Relaxed structures from a DFT study of C2H6 adsorbed on Si-terminated CoSi2(111)

They can include metastable forms and reference structures, such as a clean host or a free molecule. Learned potentials proposed many of the starting structures, and made any amorphous part.

A slab (C2Co36H6Si72), relaxed in rev-vdW-DF2 with the first 54 atoms held:
116
Lattice="11.3475 0 0 -5.6737 9.8272 0 0 0 27.5" pbc="T T F"
Si 0 2.184 6
Si 3.783 2.184 6
Si 7.565 2.184 6
Si -1.891 5.46 6
Si 1.891 5.46 6
Si 5.674 5.46 6
Si -3.782 8.735 6
Si 0 8.735 6
Si 3.783 8.735 6
Co 1.891 1.092 6.772
Co 5.674 1.092 6.772
Co 9.456 1.092 6.772
Co 0 4.368 6.772
Co 3.783 4.368 6.772
Co 7.565 4.368 6.772
Co -1.891 7.643 6.772
Co 1.891 7.643 6.772
Co 5.674 7.643 6.772
Si 0 0 7.544
Si 3.783 0 7.544
Si 7.565 0 7.544
Si -1.891 3.276 7.544
Si 1.891 3.276 7.544
Si 5.674 3.276 7.544
Si -3.783 6.552 7.544
Si 0 6.552 7.544
Si 3.783 6.552 7.544
Si 1.891 1.092 9.088
Si 5.674 1.092 9.088
Si 9.456 1.092 9.088
Si 0 4.368 9.088
Si 3.783 4.368 9.088
Si 7.565 4.368 9.088
Si -1.891 7.643 9.088
Si 1.891 7.643 9.088
Si 5.674 7.643 9.088
Co 0 0 9.861
Co 3.783 0 9.861
Co 7.565 0 9.861
Co -1.891 3.276 9.861
Co 1.891 3.276 9.861
Co 5.674 3.276 9.861
Co -3.783 6.552 9.861
Co 0 6.552 9.861
Co 3.783 6.552 9.861
Si 0 2.184 10.633
Si 3.783 2.184 10.633
Si 7.565 2.184 10.633
Si -1.891 5.46 10.633
Si 1.891 5.46 10.633
Si 5.674 5.46 10.633
Si -3.782 8.735 10.633
Si 0 8.735 10.633
Si 3.783 8.735 10.633
Si -1.856 3.256 12.193
Si 1.927 3.256 12.193
Si 5.71 3.255 12.193
Si -3.747 6.53 12.193
Si 0.036 6.531 12.193
Si 3.818 6.53 12.193
Si -5.638 9.806 12.193
Si -1.855 9.806 12.193
Si 1.927 9.806 12.193
Co 0.032 2.166 12.937
Co 3.817 2.166 12.937
Co 7.598 2.165 12.938
Co -1.859 5.441 12.938
Co 1.924 5.441 12.938
Co 5.707 5.44 12.938
Co -3.75 8.715 12.937
Co 0.033 8.716 12.939
Co 3.815 8.716 12.938
Si 1.919 1.076 13.707
Si 5.702 1.076 13.714
Si 9.483 1.076 13.712
Si 0.027 4.352 13.713
Si 3.81 4.352 13.714
Si 7.593 4.352 13.714
Si -1.863 7.627 13.714
Si 1.919 7.628 13.714
Si 5.701 7.627 13.713
Si 0.028 2.168 15.255
Si 3.813 2.168 15.255
Si 7.594 2.167 15.256
Si -1.863 5.443 15.256
Si 1.92 5.443 15.256
Si 5.703 5.442 15.256
Si -3.753 8.718 15.255
Si 0.029 8.719 15.257
Si 3.81 8.718 15.255
Co 1.919 1.077 16.005
Co 5.701 1.076 16.017
Co 9.483 1.077 16.015
Co 0.027 4.352 16.015
Co 3.81 4.352 16.017
Co 7.592 4.352 16.017
Co -1.864 7.628 16.017
Co 1.918 7.628 16.018
Co 5.701 7.627 16.015
Si -1.87 3.263 16.697
Si 1.914 3.262 16.692
Si 5.696 3.263 16.697
Si -3.761 6.539 16.698
Si 0.022 6.538 16.697
Si 3.804 6.539 16.697
Si -5.651 9.814 16.685
Si -1.871 9.815 16.694
Si 1.914 9.815 16.697
H 0.177 2.103 19.073
H 2.325 0.922 19.747
H -4.693 9.595 19.705
C 0.373 1.825 20.122
C 1.362 0.666 20.216
H -0.595 1.567 20.577
H 0.754 2.722 20.632
H 1.561 0.391 21.262

A slab (C2Co36H6Si72), relaxed in rev-vdW-DF2 with the first 54 atoms held:
116
Lattice="11.3475 0 0 -5.6737 9.8272 0 0 0 27.5" pbc="T T F"
Si 0 2.184 6
Si 3.783 2.184 6
Si 7.565 2.184 6
Si -1.891 5.46 6
Si 1.891 5.46 6
Si 5.674 5.46 6
Si -3.782 8.735 6
Si 0 8.735 6
Si 3.783 8.735 6
Co 1.891 1.092 6.772
Co 5.674 1.092 6.772
Co 9.456 1.092 6.772
Co 0 4.368 6.772
Co 3.783 4.368 6.772
Co 7.565 4.368 6.772
Co -1.891 7.643 6.772
Co 1.891 7.643 6.772
Co 5.674 7.643 6.772
Si 0 0 7.544
Si 3.783 0 7.544
Si 7.565 0 7.544
Si -1.891 3.276 7.544
Si 1.891 3.276 7.544
Si 5.674 3.276 7.544
Si -3.783 6.552 7.544
Si 0 6.552 7.544
Si 3.783 6.552 7.544
Si 1.891 1.092 9.088
Si 5.674 1.092 9.088
Si 9.456 1.092 9.088
Si 0 4.368 9.088
Si 3.783 4.368 9.088
Si 7.565 4.368 9.088
Si -1.891 7.643 9.088
Si 1.891 7.643 9.088
Si 5.674 7.643 9.088
Co 0 0 9.861
Co 3.783 0 9.861
Co 7.565 0 9.861
Co -1.891 3.276 9.861
Co 1.891 3.276 9.861
Co 5.674 3.276 9.861
Co -3.783 6.552 9.861
Co 0 6.552 9.861
Co 3.783 6.552 9.861
Si 0 2.184 10.633
Si 3.783 2.184 10.633
Si 7.565 2.184 10.633
Si -1.891 5.46 10.633
Si 1.891 5.46 10.633
Si 5.674 5.46 10.633
Si -3.782 8.735 10.633
Si 0 8.735 10.633
Si 3.783 8.735 10.633
Si -1.855 3.256 12.193
Si 1.927 3.255 12.193
Si 5.709 3.255 12.193
Si -3.746 6.531 12.193
Si 0.036 6.53 12.193
Si 3.819 6.53 12.193
Si -5.637 9.807 12.193
Si -1.855 9.807 12.193
Si 1.927 9.807 12.193
Co 0.033 2.165 12.938
Co 3.815 2.165 12.938
Co 7.598 2.166 12.937
Co -1.858 5.441 12.939
Co 1.924 5.44 12.938
Co 5.707 5.44 12.938
Co -3.749 8.716 12.938
Co 0.032 8.716 12.937
Co 3.816 8.716 12.937
Si 1.919 1.076 13.714
Si 5.701 1.076 13.711
Si 9.484 1.076 13.712
Si 0.028 4.352 13.714
Si 3.81 4.352 13.714
Si 7.593 4.352 13.714
Si -1.864 7.627 13.714
Si 1.919 7.627 13.71
Si 5.702 7.627 13.712
Si 0.029 2.168 15.256
Si 3.811 2.168 15.256
Si 7.594 2.169 15.254
Si -1.862 5.443 15.258
Si 1.92 5.442 15.255
Si 5.703 5.442 15.256
Si -3.753 8.719 15.256
Si 0.027 8.718 15.254
Si 3.813 8.718 15.255
Co 1.919 1.076 16.017
Co 5.7 1.077 16.012
Co 9.484 1.076 16.013
Co 0.027 4.352 16.018
Co 3.81 4.352 16.017
Co 7.593 4.352 16.018
Co -1.863 7.628 16.018
Co 1.919 7.628 16.01
Co 5.702 7.627 16.014
Si -1.869 3.261 16.698
Si 1.913 3.263 16.697
Si 5.696 3.262 16.697
Si -3.761 6.539 16.697
Si 0.024 6.54 16.697
Si 3.804 6.539 16.695
Si -5.652 9.815 16.696
Si -1.868 9.815 16.697
Si 1.912 9.816 16.681
H 3.844 8.698 19.047
H 1.381 8.791 19.689
H 7.809 0.563 19.869
C 3.524 8.721 20.101
C 2.144 9.356 20.248
H 3.532 7.683 20.468
H 4.287 9.28 20.662
H 1.825 9.389 21.3

A slab (C2Co36H6Si72), relaxed in rev-vdW-DF2 with the first 54 atoms held:
116
Lattice="11.3475 0 0 -5.6737 9.8272 0 0 0 27.5" pbc="T T F"
Si 0 2.184 6
Si 3.783 2.184 6
Si 7.565 2.184 6
Si -1.891 5.46 6
Si 1.891 5.46 6
Si 5.674 5.46 6
Si -3.782 8.735 6
Si 0 8.735 6
Si 3.783 8.735 6
Co 1.891 1.092 6.772
Co 5.674 1.092 6.772
Co 9.456 1.092 6.772
Co 0 4.368 6.772
Co 3.783 4.368 6.772
Co 7.565 4.368 6.772
Co -1.891 7.643 6.772
Co 1.891 7.643 6.772
Co 5.674 7.643 6.772
Si 0 0 7.544
Si 3.783 0 7.544
Si 7.565 0 7.544
Si -1.891 3.276 7.544
Si 1.891 3.276 7.544
Si 5.674 3.276 7.544
Si -3.783 6.552 7.544
Si 0 6.552 7.544
Si 3.783 6.552 7.544
Si 1.891 1.092 9.088
Si 5.674 1.092 9.088
Si 9.456 1.092 9.088
Si 0 4.368 9.088
Si 3.783 4.368 9.088
Si 7.565 4.368 9.088
Si -1.891 7.643 9.088
Si 1.891 7.643 9.088
Si 5.674 7.643 9.088
Co 0 0 9.861
Co 3.783 0 9.861
Co 7.565 0 9.861
Co -1.891 3.276 9.861
Co 1.891 3.276 9.861
Co 5.674 3.276 9.861
Co -3.783 6.552 9.861
Co 0 6.552 9.861
Co 3.783 6.552 9.861
Si 0 2.184 10.633
Si 3.783 2.184 10.633
Si 7.565 2.184 10.633
Si -1.891 5.46 10.633
Si 1.891 5.46 10.633
Si 5.674 5.46 10.633
Si -3.782 8.735 10.633
Si 0 8.735 10.633
Si 3.783 8.735 10.633
Si -1.855 3.255 12.193
Si 1.928 3.255 12.193
Si 5.709 3.255 12.193
Si -3.747 6.531 12.193
Si 0.037 6.531 12.193
Si 3.818 6.531 12.193
Si -5.638 9.806 12.193
Si -1.855 9.806 12.193
Si 1.927 9.805 12.193
Co 0.033 2.164 12.938
Co 3.815 2.165 12.938
Co 7.598 2.163 12.937
Co -1.857 5.441 12.937
Co 1.925 5.441 12.938
Co 5.705 5.441 12.936
Co -3.75 8.716 12.938
Co 0.033 8.717 12.938
Co 3.815 8.716 12.938
Si 1.919 1.076 13.714
Si 5.701 1.076 13.714
Si 9.484 1.076 13.713
Si 0.028 4.351 13.712
Si 3.81 4.352 13.714
Si 7.592 4.352 13.706
Si -1.863 7.628 13.713
Si 1.919 7.627 13.715
Si 5.701 7.628 13.714
Si 0.03 2.166 15.255
Si 3.812 2.167 15.257
Si 7.593 2.166 15.255
Si -1.861 5.444 15.255
Si 1.921 5.443 15.256
Si 5.701 5.444 15.254
Si -3.753 8.719 15.256
Si 0.029 8.719 15.257
Si 3.811 8.718 15.256
Co 1.919 1.076 16.017
Co 5.701 1.076 16.018
Co 9.484 1.075 16.015
Co 0.028 4.352 16.014
Co 3.81 4.352 16.017
Co 7.592 4.352 16.002
Co -1.863 7.628 16.016
Co 1.919 7.628 16.018
Co 5.701 7.628 16.017
Si -1.869 3.262 16.684
Si 1.913 3.263 16.697
Si 5.698 3.264 16.693
Si -3.761 6.537 16.692
Si 0.022 6.538 16.698
Si 3.805 6.539 16.697
Si -5.652 9.815 16.697
Si -1.869 9.814 16.697
Si 1.913 9.815 16.698
H -2.1 5.276 19.109
H 8.186 3.002 19.572
H 7.008 4.305 19.81
C -2.269 4.916 20.137
C 7.953 3.885 20.188
H -1.318 4.493 20.495
H -2.499 5.794 20.757
H 7.776 3.534 21.215

A slab (C2Co36H6Si72), relaxed in rev-vdW-DF2 with the first 54 atoms held:
116
Lattice="11.3475 0 0 -5.6737 9.8272 0 0 0 27.5" pbc="T T F"
Si 0 2.184 6
Si 3.783 2.184 6
Si 7.565 2.184 6
Si -1.891 5.46 6
Si 1.891 5.46 6
Si 5.674 5.46 6
Si -3.782 8.735 6
Si 0 8.735 6
Si 3.783 8.735 6
Co 1.891 1.092 6.772
Co 5.674 1.092 6.772
Co 9.456 1.092 6.772
Co 0 4.368 6.772
Co 3.783 4.368 6.772
Co 7.565 4.368 6.772
Co -1.891 7.643 6.772
Co 1.891 7.643 6.772
Co 5.674 7.643 6.772
Si 0 0 7.544
Si 3.783 0 7.544
Si 7.565 0 7.544
Si -1.891 3.276 7.544
Si 1.891 3.276 7.544
Si 5.674 3.276 7.544
Si -3.783 6.552 7.544
Si 0 6.552 7.544
Si 3.783 6.552 7.544
Si 1.891 1.092 9.088
Si 5.674 1.092 9.088
Si 9.456 1.092 9.088
Si 0 4.368 9.088
Si 3.783 4.368 9.088
Si 7.565 4.368 9.088
Si -1.891 7.643 9.088
Si 1.891 7.643 9.088
Si 5.674 7.643 9.088
Co 0 0 9.861
Co 3.783 0 9.861
Co 7.565 0 9.861
Co -1.891 3.276 9.861
Co 1.891 3.276 9.861
Co 5.674 3.276 9.861
Co -3.783 6.552 9.861
Co 0 6.552 9.861
Co 3.783 6.552 9.861
Si 0 2.184 10.633
Si 3.783 2.184 10.633
Si 7.565 2.184 10.633
Si -1.891 5.46 10.633
Si 1.891 5.46 10.633
Si 5.674 5.46 10.633
Si -3.782 8.735 10.633
Si 0 8.735 10.633
Si 3.783 8.735 10.633
Si -1.855 3.255 12.193
Si 1.927 3.255 12.193
Si 5.709 3.255 12.193
Si -3.747 6.531 12.193
Si 0.036 6.531 12.193
Si 3.819 6.531 12.193
Si -5.638 9.806 12.193
Si -1.856 9.807 12.193
Si 1.927 9.806 12.193
Co 0.033 2.164 12.937
Co 3.815 2.165 12.939
Co 7.598 2.164 12.938
Co -1.859 5.441 12.937
Co 1.925 5.441 12.937
Co 5.706 5.441 12.938
Co -3.75 8.717 12.938
Co 0.033 8.717 12.937
Co 3.816 8.717 12.938
Si 1.919 1.076 13.714
Si 5.701 1.076 13.714
Si 9.484 1.076 13.714
Si 0.028 4.352 13.709
Si 3.81 4.352 13.714
Si 7.592 4.352 13.712
Si -1.864 7.628 13.712
Si 1.919 7.628 13.712
Si 5.701 7.628 13.714
Si 0.029 2.166 15.255
Si 3.811 2.167 15.257
Si 7.593 2.167 15.256
Si -1.864 5.442 15.255
Si 1.921 5.442 15.255
Si 5.702 5.443 15.256
Si -3.754 8.719 15.256
Si 0.029 8.72 15.255
Si 3.812 8.719 15.256
Co 1.919 1.076 16.017
Co 5.701 1.076 16.018
Co 9.483 1.076 16.017
Co 0.027 4.351 16.008
Co 3.81 4.352 16.018
Co 7.591 4.352 16.014
Co -1.864 7.627 16.015
Co 1.919 7.628 16.014
Co 5.701 7.628 16.017
Si -1.868 3.264 16.694
Si 1.911 3.264 16.696
Si 5.696 3.264 16.697
Si -3.761 6.539 16.697
Si 0.023 6.54 16.683
Si 3.803 6.539 16.698
Si -5.652 9.815 16.697
Si -1.869 9.813 16.698
Si 1.913 9.814 16.697
H -1.838 5.457 19.079
H 0.639 5.141 19.596
H 0.113 6.783 20.02
C -1.478 5.29 20.107
H -1.611 4.221 20.331
C -0.021 5.718 20.263
H -2.139 5.857 20.78
H 0.335 5.567 21.293

A slab (C2Co36H6Si72), relaxed in rev-vdW-DF2 with the first 54 atoms held:
116
Lattice="11.3475 0 0 -5.6737 9.8272 0 0 0 27.5" pbc="T T F"
Si 0 2.184 6
Si 3.783 2.184 6
Si 7.565 2.184 6
Si -1.891 5.46 6
Si 1.891 5.46 6
Si 5.674 5.46 6
Si -3.782 8.735 6
Si 0 8.735 6
Si 3.783 8.735 6
Co 1.891 1.092 6.772
Co 5.674 1.092 6.772
Co 9.456 1.092 6.772
Co 0 4.368 6.772
Co 3.783 4.368 6.772
Co 7.565 4.368 6.772
Co -1.891 7.643 6.772
Co 1.891 7.643 6.772
Co 5.674 7.643 6.772
Si 0 0 7.544
Si 3.783 0 7.544
Si 7.565 0 7.544
Si -1.891 3.276 7.544
Si 1.891 3.276 7.544
Si 5.674 3.276 7.544
Si -3.783 6.552 7.544
Si 0 6.552 7.544
Si 3.783 6.552 7.544
Si 1.891 1.092 9.088
Si 5.674 1.092 9.088
Si 9.456 1.092 9.088
Si 0 4.368 9.088
Si 3.783 4.368 9.088
Si 7.565 4.368 9.088
Si -1.891 7.643 9.088
Si 1.891 7.643 9.088
Si 5.674 7.643 9.088
Co 0 0 9.861
Co 3.783 0 9.861
Co 7.565 0 9.861
Co -1.891 3.276 9.861
Co 1.891 3.276 9.861
Co 5.674 3.276 9.861
Co -3.783 6.552 9.861
Co 0 6.552 9.861
Co 3.783 6.552 9.861
Si 0 2.184 10.633
Si 3.783 2.184 10.633
Si 7.565 2.184 10.633
Si -1.891 5.46 10.633
Si 1.891 5.46 10.633
Si 5.674 5.46 10.633
Si -3.782 8.735 10.633
Si 0 8.735 10.633
Si 3.783 8.735 10.633
Si -1.856 3.255 12.193
Si 1.928 3.255 12.193
Si 5.709 3.255 12.193
Si -3.747 6.531 12.193
Si 0.036 6.531 12.193
Si 3.819 6.531 12.193
Si -5.638 9.805 12.193
Si -1.855 9.806 12.193
Si 1.927 9.806 12.193
Co 0.033 2.164 12.937
Co 3.816 2.165 12.938
Co 7.597 2.164 12.937
Co -1.859 5.441 12.937
Co 1.925 5.441 12.937
Co 5.706 5.441 12.938
Co -3.749 8.716 12.938
Co 0.033 8.716 12.939
Co 3.815 8.716 12.938
Si 1.919 1.075 13.712
Si 5.701 1.076 13.714
Si 9.484 1.076 13.712
Si 0.028 4.352 13.709
Si 3.81 4.352 13.714
Si 7.592 4.351 13.711
Si -1.864 7.627 13.714
Si 1.919 7.628 13.714
Si 5.701 7.627 13.714
Si 0.031 2.166 15.255
Si 3.812 2.167 15.256
Si 7.592 2.166 15.254
Si -1.863 5.444 15.255
Si 1.921 5.444 15.255
Si 5.702 5.443 15.256
Si -3.753 8.718 15.256
Si 0.029 8.718 15.258
Si 3.811 8.718 15.256
Co 1.919 1.075 16.014
Co 5.701 1.076 16.018
Co 9.484 1.076 16.014
Co 0.028 4.352 16.008
Co 3.81 4.351 16.017
Co 7.591 4.352 16.012
Co -1.864 7.627 16.018
Co 1.919 7.628 16.017
Co 5.701 7.627 16.017
Si -1.871 3.264 16.681
Si 1.912 3.264 16.694
Si 5.697 3.263 16.697
Si -3.76 6.537 16.697
Si 0.022 6.536 16.696
Si 3.804 6.539 16.697
Si -5.652 9.814 16.697
Si -1.87 9.815 16.697
Si 1.914 9.815 16.698
H 0.016 2.21 19.063
H -1.071 4.451 19.606
H 9.151 3.115 19.927
C -0.09 2.564 20.101
C -1.238 3.561 20.234
H 0.871 3.014 20.394
H -0.25 1.678 20.733
H -1.353 3.907 21.272
